Relaxed structures: P2/c MgWO4(110) on F-43m BN(110)

1 cell of MgWO4(110) on 4 of BN(110), with [001] along [1-10]; the film is strained by +4.1% and −1.4% in the plane and −0.9% along its normal. The learned potential PET-MAD placed the film on the substrate, for up to three pairs of terminations. DFT then relaxed up to 6 Å on each side of the interface, with the rest of the substrate held and the rest of the film rigid, and the same atoms of each slab alone.

The interface (44 B, 12 Mg, 44 N, 48 O and 12 W atoms), relaxed in r2SCAN+rVV10:
160
Lattice="5.1061 0 0 0 7.2211 0 0 0 50.4" pbc="T T F"
N 1.276 2.765 7.435
N 3.829 2.765 7.435
N 1.276 6.375 7.435
N 3.829 6.375 7.435
B 2.553 3.421 7.654
B 5.106 3.421 7.654
B 2.553 7.031 7.654
B 5.106 7.031 7.654
N 0 0.923 8.675
N 2.553 0.923 8.675
B 1.276 1.801 8.657
B 3.829 1.801 8.657
N 0 4.534 8.675
N 2.553 4.534 8.675
B 1.276 5.412 8.657
B 3.829 5.412 8.657
N 1.276 2.706 9.982
N 3.829 2.706 9.982
B 0 3.607 9.998
B 2.553 3.607 9.998
N 1.276 6.317 9.982
N 3.829 6.317 9.982
B 0 7.217 9.998
B 2.553 7.217 9.998
N 0 0.903 11.251
N 2.553 0.903 11.251
B 1.276 1.805 11.251
B 3.83 1.805 11.251
N 0 4.513 11.251
N 2.553 4.513 11.251
B 1.276 5.416 11.251
B 3.83 5.416 11.251
B 0 0 12.527
B 2.553 0 12.527
N 1.276 2.708 12.527
N 3.83 2.708 12.527
B 0 3.611 12.527
B 2.553 3.611 12.527
N 1.276 6.319 12.527
N 3.83 6.319 12.527
N 0 0.903 13.804
N 2.553 0.903 13.804
B 1.276 1.805 13.804
B 3.83 1.805 13.804
N 0 4.513 13.804
N 2.553 4.513 13.804
B 1.276 5.416 13.804
B 3.83 5.416 13.804
B 0 0 15.08
B 2.553 0 15.08
N 1.276 2.708 15.08
N 3.83 2.708 15.08
B 0 3.611 15.08
B 2.553 3.611 15.08
N 1.276 6.319 15.08
N 3.83 6.319 15.08
N 0 0.903 16.357
N 2.553 0.903 16.357
B 1.276 1.805 16.357
B 3.83 1.805 16.357
N 0 4.513 16.357
N 2.553 4.513 16.357
B 1.276 5.416 16.357
B 3.83 5.416 16.357
B 2.552 0.005 17.632
N 1.273 2.702 17.623
N 3.83 2.705 17.631
B 0 3.595 17.612
B 2.55 3.607 17.628
N 1.274 6.318 17.635
N 3.828 6.317 17.624
B 5.104 7.21 17.616
N 0.001 0.898 18.94
N 2.564 0.933 18.916
B 1.284 1.798 18.94
N 0.005 4.513 18.929
N 2.548 4.532 18.91
B 1.285 5.41 18.94
B 3.827 5.393 18.913
B 3.825 1.812 18.953
B 5.1 3.397 19.966
B 0.02 7.014 19.971
B 2.583 0.007 20.118
B 2.524 3.577 20.119
N 3.834 6.323 20.132
N 1.267 2.715 20.156
N 3.817 2.758 20.189
N 1.306 6.365 20.2
O 2.723 0.513 21.544
O 2.41 4.249 21.497
Mg 2.397 2.321 22.145
W 2.761 5.926 22.16
O 4.346 5.581 22.788
O 0.641 1.667 22.871
O 1.8 6.167 23.648
O 3.438 2.672 23.909
W 5.049 1.788 24.462
Mg 0.028 5.466 24.586
O 4.31 0.174 24.736
O 0.914 3.654 24.732
O 1.566 1.432 25.488
O 3.279 4.908 25.505
Mg 2.554 6.879 25.701
W 2.517 3.298 25.751
O 4.104 2.413 26.29
O 0.773 5.995 26.423
O 1.797 3.443 27.386
O 3.518 7.011 27.513
W 0.011 6.095 28.045
Mg 0.011 2.546 28.078
O 0.972 0.753 28.293
O 4.347 4.499 28.272
O 3.335 2.013 29.084
O 1.605 5.764 29.067
W 2.563 0.419 29.317
Mg 2.565 3.969 29.282
O 4.166 6.724 29.844
O 0.78 3.075 29.977
O 1.819 0.522 30.948
O 3.54 4.09 31.075
W 0.033 3.174 31.607
Mg 0.033 6.846 31.64
O 4.369 1.577 31.834
O 0.994 5.053 31.855
O 1.627 2.843 32.629
O 3.357 6.313 32.646
Mg 2.587 1.048 32.844
W 2.585 4.719 32.879
O 4.188 3.803 33.406
O 0.802 0.154 33.539
O 1.841 4.822 34.51
O 3.562 1.169 34.637
W 0.055 0.253 35.169
Mg 0.055 3.925 35.202
O 1.016 2.132 35.416
O 4.391 5.878 35.396
O 3.379 3.392 36.208
O 1.65 7.143 36.191
W 2.607 1.798 36.44
Mg 2.609 5.348 36.406
O 4.21 0.882 36.968
O 0.824 4.454 37.1
O 1.857 1.898 38.059
O 3.616 5.485 38.22
W 0.102 4.579 38.735
Mg 0.074 1.007 38.776
O 4.421 2.986 38.956
O 1.058 6.449 39.027
O 1.696 4.225 39.748
O 3.412 0.477 39.771
Mg 2.595 2.413 39.919
W 2.671 6.089 40.034
O 0.822 1.651 40.632
O 4.298 5.205 40.597
O 3.366 2.308 41.745
O 2.016 6.133 41.67
W 5.03 1.944 42.157
Mg 0.255 5.521 42.298
O 0.462 3.505 42.889
O 5.056 0.337 42.967

The strained slab of P2/c MgWO4(110) alone (12 Mg, 48 O and 12 W atoms), relaxed in r2SCAN+rVV10:
72
Lattice="5.1061 0 0 0 7.2211 0 0 0 34.56" pbc="T T F"
O 2.656 0.326 6.531
O 2.135 4.395 6.621
Mg 2.365 2.378 7.209
W 2.683 5.949 7.36
O 4.346 5.583 7.782
O 0.609 1.757 7.855
O 3.427 2.695 8.927
O 1.79 6.247 8.886
W 5.051 1.808 9.488
Mg 0.019 5.482 9.602
O 4.31 0.198 9.748
O 0.918 3.675 9.772
O 1.552 1.447 10.505
O 3.3 4.907 10.567
Mg 2.541 6.892 10.748
W 2.509 3.316 10.79
O 4.1 2.405 11.303
O 0.757 5.997 11.467
O 1.788 3.445 12.425
O 3.51 7.013 12.553
Mg 0.002 2.547 13.117
W 0.002 6.096 13.085
O 0.963 0.754 13.332
O 4.339 4.5 13.311
O 3.327 2.015 14.124
O 1.597 5.766 14.107
Mg 2.556 3.971 14.322
W 2.554 0.421 14.356
O 4.157 6.725 14.884
O 0.771 3.076 15.016
O 1.811 0.523 15.987
O 3.532 4.092 16.115
W 0.024 3.175 16.646
Mg 0.024 6.847 16.679
O 4.361 1.579 16.873
O 0.985 5.054 16.894
O 1.619 2.845 17.668
O 3.349 6.315 17.686
Mg 2.578 1.05 17.883
W 2.576 4.721 17.918
O 4.179 3.804 18.445
O 0.793 0.155 18.578
O 1.833 4.823 19.549
O 3.554 1.17 19.676
W 0.046 0.254 20.208
Mg 0.046 3.926 20.241
O 4.383 5.879 20.435
O 1.007 2.133 20.456
O 3.371 3.394 21.247
O 1.641 7.145 21.23
Mg 2.6 5.349 21.445
W 2.598 1.799 21.48
O 4.201 0.883 22.007
O 0.815 4.455 22.14
O 1.848 1.899 23.099
O 3.608 5.486 23.26
Mg 0.066 1.009 23.815
W 0.093 4.581 23.774
O 4.413 2.987 23.996
O 1.05 6.451 24.067
O 3.403 0.478 24.81
O 1.687 4.226 24.787
Mg 2.586 2.414 24.958
W 2.662 6.09 25.073
O 4.289 5.207 25.636
O 0.814 1.653 25.671
O 2.008 6.135 26.709
O 3.357 2.31 26.784
W 5.022 1.945 27.196
Mg 0.246 5.522 27.338
O 0.453 3.506 27.928
O 5.047 0.339 28.006

The strained slab of P2/c MgWO4(110) alone (12 Mg, 48 O and 12 W atoms), relaxed in r2SCAN+rVV10:
72
Lattice="5.1061 0 0 0 7.2211 0 0 0 35.84" pbc="T T F"
O 4.999 4.32 6.583
O 2.811 5.523 7.808
W 4.342 4.573 8.123
O 3.639 2.875 8.5
O 0.134 6.424 8.537
Mg 4.209 0.901 8.691
O 2.371 0.523 9.288
O 0.9 4.225 9.254
W 1.788 6.001 9.584
Mg 1.932 2.55 9.674
O 3.331 5.199 10.22
O 0.066 1.602 10.319
O 1.058 6.219 11.224
O 2.858 2.605 11.43
Mg 4.425 5.337 11.929
W 4.45 1.681 11.966
O 3.678 0.082 12.155
O 0.316 3.564 12.19
O 0.936 1.345 12.966
O 2.666 4.815 12.983
W 1.894 3.221 13.216
Mg 1.896 6.771 13.181
O 3.497 2.304 13.743
O 0.111 5.876 13.876
O 1.15 3.323 14.847
O 2.871 6.891 14.974
Mg 4.47 2.426 15.539
W 4.47 5.975 15.506
O 3.7 4.379 15.733
O 0.325 0.633 15.753
O 2.688 1.894 16.545
O 0.959 5.644 16.528
Mg 1.918 3.85 16.743
W 1.916 0.299 16.777
O 3.519 6.604 17.305
O 0.133 2.955 17.437
O 1.172 0.402 18.409
O 2.893 3.97 18.536
W 4.492 3.054 19.068
Mg 4.492 6.726 19.101
O 3.722 1.458 19.294
O 0.347 4.933 19.315
O 0.981 2.723 20.09
O 2.71 6.193 20.107
Mg 1.94 0.928 20.305
W 1.938 4.599 20.339
O 3.541 3.683 20.867
O 0.155 0.034 20.999
O 1.194 4.702 21.97
O 2.915 1.049 22.098
W 4.514 0.133 22.629
Mg 4.514 3.805 22.662
O 0.369 2.012 22.877
O 3.744 5.758 22.856
O 0.988 7.017 23.649
O 2.735 3.273 23.683
W 1.959 1.676 23.872
Mg 1.987 5.237 23.904
O 3.554 0.749 24.406
O 0.249 4.356 24.615
O 1.237 1.75 25.519
O 3.079 5.372 25.614
Mg 4.479 0.806 26.165
W 4.621 4.571 26.252
O 4.039 2.83 26.553
O 0.406 6.352 26.589
Mg 2.193 2.459 27.132
O 2.773 0.49 27.336
O 1.165 4.156 27.308
W 2.06 6.014 27.721
O 3.59 5.067 28.026
O 1.409 6.271 29.262
